Relaxed structures: P63/mmc Pt2B(10-10) on Pnma Nb2C(100)

2 cells of Pt2B(10-10) on 4 of Nb2C(100), with [1-210] along [011]; the film is strained by +4.2% and −2.5% in the plane and −0.8% along its normal. The learned potential PET-MAD placed the film on the substrate, for up to three pairs of terminations. DFT then relaxed up to 6 Å on each side of the interface, with the rest of the substrate held and the rest of the film rigid, and the same atoms of each slab alone.

The interface (20 B, 24 C, 48 Nb and 40 Pt atoms), relaxed in r2SCAN+rVV10:
132
Lattice="3.0879 4.9641 0 -9.2636 4.9641 0 0 0 40.96" pbc="T T F"
Nb -3.857 3.663 6.511
Nb -0.769 3.663 6.511
Nb -6.945 8.627 6.511
Nb -3.857 8.627 6.511
C -2.312 2.401 7.086
C 0.776 2.401 7.086
C -5.399 7.365 7.086
C -2.312 7.365 7.086
Nb -0.768 1.126 7.952
Nb -6.944 6.09 7.952
Nb -3.856 6.09 7.952
Nb -0.768 6.09 7.952
Nb -5.401 3.662 9.05
Nb -2.313 3.662 9.05
Nb 0.774 3.662 9.05
Nb -5.401 8.627 9.05
C -6.947 4.945 9.875
C -3.859 4.945 9.875
C -0.771 4.945 9.875
C 2.317 4.945 9.875
Nb -8.492 6.202 10.705
Nb -5.404 6.202 10.705
Nb -2.316 6.202 10.705
Nb 0.772 6.202 10.705
Nb -6.948 3.74 11.723
Nb -3.86 3.74 11.723
Nb -0.772 3.741 11.723
Nb 2.316 3.741 11.723
C -8.492 5.015 12.58
C -5.404 5.015 12.58
C -2.316 5.015 12.58
C 0.772 5.015 12.58
Nb -0.772 1.32 13.446
Nb -6.948 6.284 13.446
Nb -3.86 6.284 13.446
Nb -0.772 6.284 13.446
Nb -5.404 3.802 14.468
Nb -2.316 3.802 14.468
Nb 0.772 3.802 14.468
Nb -5.404 8.766 14.468
C -3.86 2.533 15.334
C -0.772 2.533 15.334
C -6.948 7.497 15.334
C -3.86 7.497 15.334
Nb -2.316 1.258 16.191
Nb 0.772 1.258 16.191
Nb -5.404 6.223 16.191
Nb -2.316 6.223 16.191
Nb -3.87 3.704 17.216
Nb -0.761 3.7 17.209
Nb -6.95 8.655 17.212
Nb -3.858 8.662 17.225
C -2.324 2.439 18.055
C 0.777 2.435 18.075
C -5.401 7.396 18.076
C -2.326 7.398 18.084
Nb -0.774 1.137 18.86
Nb -6.939 6.106 18.915
Nb -3.867 6.113 18.939
Nb -0.788 6.1 18.881
Nb -2.315 3.673 19.93
Nb 0.739 3.564 20.049
Nb -5.426 8.591 19.976
Nb -5.407 3.573 20.059
C 2.268 4.87 20.719
C -3.838 4.834 20.85
C -0.765 4.831 20.824
C -6.965 4.861 20.786
Nb 0.725 6.162 21.414
Nb -8.537 5.992 21.637
Nb -5.406 5.998 21.639
Nb -2.285 6.045 21.695
B -5.487 3.17 22.661
Pt 0.08 3.383 23.091
B -3.552 4.825 23.453
Pt -3.522 2.715 23.626
Pt -5.396 9.134 23.599
Pt -1.5 0.918 23.726
Pt -6.884 6.801 23.702
Pt -3.804 6.997 23.877
B 0.383 1.513 24.223
B 1.845 3.85 24.205
Pt -5.493 4.556 24.191
Pt -1.704 5.191 24.307
B -2.881 6.216 25.83
B -4.444 3.748 25.916
Pt 0.611 4.619 25.918
Pt -0.873 2.228 25.979
Pt -7.867 5.546 25.975
Pt -6.283 8.062 26.075
Pt -4.797 5.81 26.704
Pt -1.006 6.739 26.722
Pt -3.308 8.236 26.675
B 1.031 2.628 26.763
Pt -2.566 4.201 26.758
B 2.517 5.164 26.76
Pt -0.228 3.339 28.421
B -3.668 5.086 28.447
Pt 1.316 5.821 28.421
Pt -7.115 6.817 28.426
B -2.124 7.568 28.447
Pt -5.571 9.299 28.426
B 0.19 1.36 29.25
B 1.734 3.842 29.25
Pt -3.253 3.095 29.277
Pt -5.629 4.585 29.271
Pt -1.709 5.577 29.277
Pt -4.085 7.067 29.271
Pt -0.986 2.058 30.954
B -4.419 3.856 31.037
Pt 0.558 4.54 30.954
Pt -7.944 5.555 30.954
B -2.875 6.338 31.037
Pt -6.4 8.037 30.954
Pt -2.439 4.316 31.692
Pt -4.848 5.871 31.694
Pt -0.895 6.798 31.692
Pt -3.304 8.353 31.694
B 0.945 2.564 31.837
B 2.488 5.046 31.837
Pt -0.231 3.273 33.604
Pt 1.313 5.755 33.604
Pt -7.137 6.741 33.599
Pt -5.593 9.223 33.599
B 0.183 1.281 34.021
B 1.726 3.763 34.021
Pt -3.203 3.084 34.117
Pt -5.554 4.599 34.115
Pt -1.659 5.566 34.117
Pt -4.011 7.081 34.115
B -3.613 5.081 34.442
B -2.069 7.563 34.442

The strained slab of P63/mmc Pt2B(10-10) alone (20 B and 40 Pt atoms), relaxed in r2SCAN+rVV10:
60
Lattice="3.0879 4.9641 0 -9.2636 4.9641 0 0 0 25.6" pbc="T T F"
B -8.326 6.27 7.29
B -6.782 8.752 7.289
Pt -1 0.86 7.596
B -4.514 2.48 7.617
Pt 0.544 3.342 7.596
B -2.97 4.962 7.617
Pt -6.383 6.719 7.612
Pt -4.839 9.201 7.612
Pt -2.6 2.975 8.104
Pt -4.902 4.478 8.056
Pt -1.056 5.457 8.104
Pt -3.357 6.96 8.056
B -3.807 3.783 9.847
B -2.263 6.265 9.847
Pt -0.337 2.149 9.96
Pt 1.207 4.631 9.96
Pt -7.226 5.5 9.982
Pt -5.683 7.982 9.982
B -9.194 5.072 10.647
B -7.65 7.554 10.647
Pt -5.734 3.291 10.709
Pt -1.898 4.286 10.735
Pt -4.19 5.773 10.709
Pt -0.354 6.768 10.735
Pt -1.14 0.833 12.373
B -4.58 2.579 12.399
Pt 0.404 3.315 12.373
Pt -8.027 4.311 12.378
B -3.036 5.062 12.399
Pt -6.483 6.793 12.378
B 0.822 1.335 13.202
Pt -2.621 3.071 13.229
B 2.366 3.817 13.202
Pt -4.997 4.561 13.223
Pt -1.077 5.553 13.229
Pt -3.453 7.043 13.223
Pt -0.354 2.034 14.906
Pt 1.19 4.516 14.906
Pt -7.312 5.53 14.906
Pt -5.768 8.012 14.906
B -3.787 3.832 14.989
B -2.243 6.314 14.989
Pt -3.351 1.81 15.644
Pt -5.76 3.365 15.646
Pt -1.807 4.292 15.644
Pt -4.216 5.847 15.646
B 0.033 0.057 15.789
B 1.577 2.539 15.789
Pt -1.143 0.767 17.556
Pt 0.401 3.249 17.556
Pt -6.505 6.716 17.552
Pt -4.961 9.198 17.552
B -8.449 6.221 17.973
B -6.905 8.703 17.973
Pt -2.571 3.06 18.069
Pt -4.922 4.574 18.067
Pt -1.027 5.542 18.069
Pt -3.378 7.056 18.067
B -4.525 2.574 18.395
B -2.981 5.056 18.395

The interface (20 B, 24 C, 48 Nb and 40 Pt atoms), relaxed in r2SCAN+rVV10:
132
Lattice="3.0879 4.9641 0 -9.2636 4.9641 0 0 0 43.2" pbc="T T F"
Nb -5.401 3.639 7.616
Nb -2.313 3.639 7.616
Nb 0.775 3.639 7.616
Nb -5.401 8.603 7.616
C -6.947 4.913 8.2
C -3.859 4.913 8.2
C -0.771 4.913 8.2
C 2.316 4.913 8.2
Nb -8.492 6.149 9.072
Nb -5.404 6.149 9.072
Nb -2.316 6.149 9.072
Nb 0.772 6.149 9.072
Nb -3.86 3.706 10.16
Nb -0.772 3.706 10.16
Nb -6.947 8.671 10.16
Nb -3.859 8.671 10.16
C -8.493 5.025 10.957
C -5.405 5.025 10.957
C -2.317 5.025 10.957
C 0.771 5.025 10.957
Nb -0.772 1.32 11.816
Nb -6.948 6.284 11.816
Nb -3.86 6.284 11.816
Nb -0.772 6.284 11.816
Nb -5.404 3.802 12.839
Nb -2.316 3.802 12.839
Nb 0.772 3.802 12.839
Nb -5.404 8.766 12.839
C -3.86 2.533 13.705
C -0.772 2.533 13.705
C -6.948 7.497 13.705
C -3.86 7.497 13.705
Nb -2.316 1.258 14.562
Nb 0.772 1.258 14.562
Nb -5.404 6.223 14.562
Nb -2.316 6.223 14.562
Nb -3.86 3.706 15.569
Nb -0.772 3.706 15.569
Nb -6.948 8.67 15.569
Nb -3.86 8.67 15.569
C -2.316 2.431 16.427
C 0.772 2.431 16.427
C -5.404 7.395 16.427
C -2.316 7.395 16.427
Nb -0.772 1.162 17.293
Nb -6.948 6.126 17.293
Nb -3.86 6.126 17.293
Nb -0.772 6.126 17.293
Nb -5.392 3.655 18.32
Nb -2.317 3.658 18.343
Nb 0.758 3.66 18.327
Nb -5.411 8.626 18.308
C -6.949 4.918 19.176
C -3.856 4.917 19.208
C -0.78 4.917 19.215
C 2.304 4.923 19.191
Nb -2.328 1.272 20.021
Nb 0.76 1.275 19.979
Nb -5.402 6.235 19.979
Nb -2.319 6.229 20.036
Nb -6.938 3.803 21.032
Nb -3.871 3.806 21.138
Nb -0.781 3.787 21.145
Nb 2.321 3.778 21.052
C -8.499 4.976 21.863
C -5.43 5.049 21.862
C 0.825 5.05 21.88
C -2.37 5.092 21.903
Nb -0.692 1.268 22.678
Nb -6.967 6.237 22.673
Nb -4.001 6.31 22.744
Nb -0.76 6.184 22.771
B -5.913 7.45 24.347
Pt -0.411 3.915 24.464
B -7.552 4.886 24.484
Pt -4.233 3.154 24.571
Pt -1.898 1.514 24.891
Pt -2.709 5.571 24.859
Pt -7.974 6.941 25.147
Pt -4.063 7.922 25.224
Pt -6.374 9.369 25.209
B -2.276 3.547 25.319
Pt -5.656 5.452 25.274
B -0.758 6.015 25.347
B -6.892 6.157 26.974
B -5.341 8.626 26.997
Pt -1.135 2.818 27.141
Pt -3.519 4.349 27.135
Pt 0.338 5.222 27.109
Pt -1.914 6.895 27.109
Pt -7.267 8.146 27.829
B -3.06 2.315 27.896
Pt -6.511 4.144 27.857
B -1.589 4.847 27.894
Pt -8.787 5.67 27.854
Pt -4.984 6.63 27.89
Pt -1.885 1.619 29.556
Pt -4.262 3.106 29.552
Pt -0.341 4.101 29.556
B -7.702 4.853 29.578
Pt -2.718 5.588 29.552
B -6.158 7.335 29.578
Pt 1.145 1.87 30.402
B -2.299 3.608 30.38
Pt 2.689 4.352 30.402
Pt -5.743 5.344 30.408
B -0.755 6.09 30.38
Pt -4.199 7.826 30.408
Pt -1.17 2.839 32.085
Pt -3.476 4.307 32.084
Pt 0.374 5.321 32.085
Pt -1.932 6.789 32.084
B -6.909 6.105 32.168
B -5.365 8.587 32.168
Pt 0.382 0.674 32.824
Pt 1.926 3.156 32.824
Pt -6.473 4.083 32.823
Pt -4.929 6.565 32.823
B -3.089 2.33 32.968
B -1.545 4.812 32.968
Pt -1.907 1.543 34.73
Pt -4.265 3.039 34.734
Pt -0.363 4.025 34.73
Pt -2.721 5.521 34.734
B -2.307 3.53 35.151
Pt -5.692 5.333 35.247
B -0.763 6.012 35.151
Pt -8.044 6.847 35.245
Pt -4.149 7.815 35.247
Pt -6.5 9.329 35.245
B -7.647 4.847 35.573
B -6.103 7.329 35.573
